Relaxed structures: Fm-3m ZrO2(110) on I41/a CaWO4(001)

3 cells of ZrO2(110) on 2 of CaWO4(001), with [001] along [100]; the film is strained by +2.8% and −3.1% in the plane and +0.8% along its normal. The learned potential PET-MAD placed the film on the substrate, for up to three pairs of terminations. DFT then relaxed up to 6 Å on each side of the interface, with the rest of the substrate held and the rest of the film rigid, and the same atoms of each slab alone.

The interface (14 Ca, 122 O, 14 W and 33 Zr atoms), relaxed in r2SCAN+rVV10:
183
Lattice="5.2217 0 0 0 10.4434 0 0 0 53.76" pbc="T T F"
O 4.329 1.166 7.274
O 0.888 4.069 7.273
O 4.329 6.388 7.274
O 0.888 9.291 7.273
W 5.217 0.004 8.258
Ca 2.607 2.612 8.282
W 5.217 5.226 8.258
Ca 2.607 7.833 8.282
O 1.287 0.911 9.16
O 3.929 4.314 9.158
O 1.287 6.133 9.16
O 3.929 9.536 9.158
O 3.968 1.751 10.072
O 1.252 3.473 10.074
O 3.968 6.973 10.072
O 1.252 8.695 10.074
Ca 2.609 0.001 11.013
W 5.221 2.611 11.021
Ca 2.609 5.222 11.013
W 5.221 7.832 11.021
O 0.816 1.363 12
O 4.404 3.86 12
O 0.816 6.584 12
O 4.404 9.082 12
O 3.429 1.351 12.885
O 1.793 3.87 12.885
O 3.429 6.573 12.885
O 1.793 9.092 12.885
Ca 0 0 13.863
W 2.611 2.611 13.863
Ca 0 5.222 13.863
W 2.611 7.832 13.863
O 1.351 1.793 14.841
O 3.87 3.429 14.841
O 1.351 7.014 14.841
O 3.87 8.651 14.841
O 3.87 0.818 15.7
O 1.351 4.404 15.7
O 3.87 6.04 15.7
O 1.351 9.625 15.7
W 2.611 0 16.678
Ca 0 2.611 16.678
W 2.611 5.222 16.678
Ca 0 7.832 16.678
O 1.793 1.26 17.656
O 3.429 3.962 17.656
O 1.793 6.481 17.656
O 3.429 9.184 17.656
O 4.404 1.26 18.514
O 0.818 3.962 18.514
O 4.404 6.481 18.514
O 0.818 9.184 18.514
W 0 0 19.492
Ca 2.611 2.611 19.492
W 0 5.222 19.492
Ca 2.611 7.832 19.492
O 1.26 0.818 20.47
O 3.962 4.404 20.47
O 1.26 6.04 20.47
O 3.962 9.625 20.47
O 3.971 1.767 21.297
O 1.203 3.476 21.287
O 1.076 8.726 21.563
O 4.26 6.903 21.728
W 5.19 2.634 22.27
Ca 2.68 5.209 22.261
Ca 2.546 10.415 22.287
W 0.099 7.869 22.797
O 0.889 1.462 23.276
O 4.27 3.752 23.316
O 1.568 6.808 23.391
O 3.965 9.014 23.409
O 1.699 4.052 24.004
O 3.389 1.198 24.053
O 1.239 8.992 24.315
O 4.246 6.81 24.45
W 2.441 2.583 24.745
W 2.701 7.819 24.854
Ca 5.024 0.17 25.453
O 1.136 2.103 25.822
Ca 0.188 4.861 25.857
O 3.599 3.112 25.996
O 2.124 6.577 25.996
O 3.211 9.127 26.004
O 4.281 0.825 27.771
O 1.656 4.41 27.755
O 1.742 0.857 27.946
O 4.258 4.669 27.862
O 4.192 7.817 28.045
Zr 2.793 2.637 28.06
O 1.628 7.951 28.055
Zr 2.789 6.21 28.214
Zr 2.862 9.574 28.206
Zr 0.268 0.914 29.519
Zr 0.219 4.427 29.539
O 1.368 2.691 29.645
Zr 0.255 7.897 29.646
O 3.986 2.682 29.694
O 1.395 6.102 29.763
O 4.072 9.66 29.836
O 4.015 6.133 29.89
O 1.43 9.665 29.855
O 4.825 0.977 31.605
O 4.827 4.367 31.614
O 2.21 0.955 31.725
O 2.207 4.4 31.72
O 2.173 7.885 31.698
O 4.785 7.905 31.668
Zr 3.273 2.674 31.771
Zr 3.244 6.146 31.801
Zr 3.221 9.643 31.773
Zr 0.577 0.934 33.51
O 1.895 2.674 33.51
O 4.481 2.674 33.51
Zr 0.577 4.415 33.51
O 1.895 6.155 33.51
O 4.481 6.155 33.51
Zr 0.577 7.896 33.51
O 1.895 9.636 33.51
O 4.481 9.636 33.51
O 1.87 0.933 35.321
O 4.505 0.934 35.321
Zr 3.188 2.674 35.321
O 1.87 4.415 35.321
O 4.505 4.415 35.321
Zr 3.188 6.155 35.321
O 1.87 7.896 35.321
O 4.505 7.896 35.321
Zr 3.188 9.637 35.321
Zr 0.577 0.934 37.133
O 1.895 2.674 37.133
O 4.481 2.674 37.132
Zr 0.577 4.415 37.133
O 1.895 6.155 37.133
O 4.481 6.155 37.132
Zr 0.577 7.896 37.133
O 1.895 9.636 37.133
O 4.481 9.636 37.132
O 1.87 0.933 38.944
O 4.505 0.934 38.944
Zr 3.188 2.674 38.944
O 1.87 4.415 38.944
O 4.505 4.415 38.944
Zr 3.188 6.155 38.944
O 1.87 7.896 38.944
O 4.505 7.896 38.944
Zr 3.188 9.637 38.944
Zr 0.577 0.934 40.755
O 1.895 2.674 40.755
O 4.481 2.674 40.755
Zr 0.577 4.415 40.755
O 1.895 6.155 40.755
O 4.481 6.155 40.755
Zr 0.577 7.896 40.755
O 1.895 9.636 40.755
O 4.481 9.636 40.755
Zr 3.224 2.674 42.438
Zr 3.224 6.155 42.438
Zr 3.224 9.636 42.438
O 2.159 0.933 42.517
O 2.159 4.415 42.517
O 2.159 7.896 42.517
O 4.756 0.933 42.663
O 4.756 4.414 42.663
O 4.756 7.895 42.663
O 3.792 2.673 44.464
O 3.792 6.154 44.464
O 3.792 9.635 44.464
O 1.14 2.672 44.573
O 1.14 6.153 44.573
O 1.14 9.634 44.573
Zr 5.198 0.931 44.817
Zr 5.198 4.412 44.817
Zr 5.198 7.893 44.817
Zr 2.534 2.672 46.065
Zr 2.534 6.153 46.065
Zr 2.534 9.634 46.065
O 3.851 0.934 46.37
O 3.851 4.415 46.37
O 3.851 7.896 46.37
O 1.375 0.931 46.454
O 1.375 4.412 46.454
O 1.375 7.893 46.454

The strained slab of Fm-3m ZrO2(110) alone (66 O and 33 Zr atoms), relaxed in r2SCAN+rVV10:
99
Lattice="5.2217 0 0 0 10.4434 0 0 0 32" pbc="T T F"
O 1.405 0.935 6.693
O 1.405 4.417 6.693
O 1.404 7.897 6.692
O 3.891 0.935 6.775
O 3.892 4.417 6.775
O 3.893 7.897 6.774
Zr 2.576 2.676 7.07
Zr 2.576 6.157 7.07
Zr 2.576 9.638 7.07
Zr 0.026 0.935 8.322
Zr 0.026 4.416 8.322
Zr 0.026 7.898 8.323
O 1.203 2.676 8.577
O 1.203 6.157 8.577
O 1.203 9.638 8.577
O 3.854 2.676 8.662
O 3.854 6.157 8.662
O 3.854 9.638 8.662
O 4.792 0.935 10.476
O 4.792 4.417 10.476
O 4.792 7.898 10.476
O 2.189 0.935 10.609
O 2.189 4.416 10.609
O 2.189 7.898 10.609
Zr 3.255 2.676 10.684
Zr 3.255 6.157 10.684
Zr 3.255 9.638 10.684
Zr 0.603 0.936 12.378
O 1.921 2.676 12.378
O 4.507 2.676 12.378
Zr 0.603 4.417 12.378
O 1.921 6.157 12.378
O 4.507 6.157 12.378
Zr 0.603 7.898 12.378
O 1.921 9.638 12.378
O 4.507 9.638 12.378
O 1.896 0.935 14.189
O 4.532 0.935 14.189
Zr 3.214 2.676 14.189
O 1.896 4.416 14.189
O 4.532 4.417 14.189
Zr 3.214 6.157 14.189
O 1.896 7.897 14.189
O 4.532 7.898 14.189
Zr 3.214 9.639 14.189
Zr 0.603 0.936 16
O 1.921 2.676 16
O 4.507 2.676 16
Zr 0.603 4.417 16
O 1.921 6.157 16
O 4.507 6.157 16
Zr 0.603 7.898 16
O 1.921 9.638 16
O 4.507 9.638 16
O 1.896 0.935 17.811
O 4.532 0.935 17.811
Zr 3.214 2.676 17.811
O 1.896 4.416 17.811
O 4.532 4.417 17.811
Zr 3.214 6.157 17.811
O 1.896 7.897 17.811
O 4.532 7.898 17.811
Zr 3.214 9.639 17.811
Zr 0.603 0.936 19.623
O 1.921 2.676 19.623
O 4.507 2.676 19.622
Zr 0.603 4.417 19.623
O 1.921 6.157 19.623
O 4.507 6.157 19.622
Zr 0.603 7.898 19.623
O 1.921 9.638 19.623
O 4.507 9.638 19.622
Zr 3.25 2.676 21.306
Zr 3.25 6.157 21.306
Zr 3.25 9.638 21.306
O 2.185 0.935 21.385
O 2.185 4.416 21.385
O 2.185 7.897 21.385
O 4.782 0.935 21.531
O 4.782 4.416 21.531
O 4.782 7.897 21.531
O 3.818 2.675 23.332
O 3.818 6.156 23.332
O 3.818 9.637 23.332
O 1.166 2.673 23.441
O 1.166 6.154 23.441
O 1.166 9.636 23.441
Zr 0.003 0.933 23.685
Zr 0.003 4.414 23.685
Zr 0.003 7.895 23.685
Zr 2.56 2.674 24.933
Zr 2.56 6.155 24.933
Zr 2.56 9.636 24.933
O 3.877 0.935 25.238
O 3.877 4.417 25.238
O 3.877 7.898 25.238
O 1.401 0.933 25.322
O 1.401 4.414 25.322
O 1.401 7.895 25.322
